Crystal record: SrPb5Si2Cl4 (C2/m)

SrPb5Si2Cl4 was modelled from Sr3SiCl2 (Immm; itself a constructed crystal) by replacing 83.3% of the Sr by Pb in an ordered pattern.

Structure relaxed by r2SCAN in a DFT program. Also run on that structure: r2SCAN+SOC. Relaxed separately: the hybrid HSE06 and PBEsol.

Computing times, on virtual CPUs of a shared AMD EPYC server
Method | k-points | One run
r2SCAN | 5×4×5 | 83 s on 1 CPU
PBEsol | 5×4×5 | 59 s on 1 CPU
r2SCAN+SOC | 5×4×5 | 56 s on 4 CPUs
HISS | 5×4×5 | 62 s on 6 CPUs
HSE06 | 5×4×5 | 49 s on 8 CPUs
One run is the wall time to compute the 12-atom cell from scratch, at fixed geometry with those k-points, plus any analysis of its bands, orbitals and charges, which differs between methods.

HSE06 tends to make a metal's bands too wide and its moments too large, so a GGA is often nearer to measurement. The density of states is a broadened average over interpolated bands, and can be 20% or more from the value at the Fermi level itself.

The crystal is monoclinic (C2/m). Its primitive cell in fractional coordinates:
a, b, c = 7.672, 7.67, 7.884 Å; α, β, γ = 79.27°, 119.12°, 112.49°
Si 0.24 0.7592 0
Si 0.76 0.2408 0
Cl 0.5982 0.7433 0.7089
Cl 0.1107 0.2567 0.7089
Cl 0.8893 0.7433 0.2911
Cl 0.4018 0.2567 0.2911
Pb 0 0 0
Pb 0.1324 0.5 0.2648
Pb 0.6316 0 0.2632
Pb 0.3684 0 0.7368
Pb 0.8676 0.5 0.7352
Sr 0.5 0.5 0

Formation energy (eV/atom): r2SCAN gives −0.749, HSE06 gives −0.633, PBEsol gives −0.614
Volume per atom (Å³): r2SCAN gives 31.21, HSE06 gives 32.24, PBEsol gives 29.53
Density of states within 0.4 eV of E_F (states/eV per atom): r2SCAN gives 0.16, HSE06 gives 0.12, PBEsol gives 0.22, r2SCAN+SOC gives 0.21

It has no band gap in r2SCAN, and the states at the Fermi level are mainly Pb p and Si p. It has none in HSE06 either.

At 0 K, r2SCAN finds no imaginary vibration at the zone centre, though PBEsol finds almost no stiffness against one strain.